Relaxed crystal structures

Mn10Ge3Si3 (P-62m), relaxed in r2SCAN:
{"group": "P-62m", "cell": {"a": 7.067, "c": 4.914}, "sites": [["Mn", "3f", 0.2417, 0, 0], ["Mn", "3g", 0.7566, 0, 0.5], ["Mn", "4h", "1/3", "2/3", 0.2547], ["Ge", "3f", 0.6009, 0, 0], ["Si", "3g", 0.3961, 0, 0.5]]}

MnCoRhGa (F-43m), relaxed in r2SCAN:
{"group": "F-43m", "cell": {"a": 5.927}, "sites": [["Mn", "4a", 0, 0, 0], ["Co", "4c", 0.25, 0.25, 0.25], ["Rh", "4d", 0.75, 0.75, 0.75], ["Ga", "4b", 0.5, 0.5, 0.5]]}
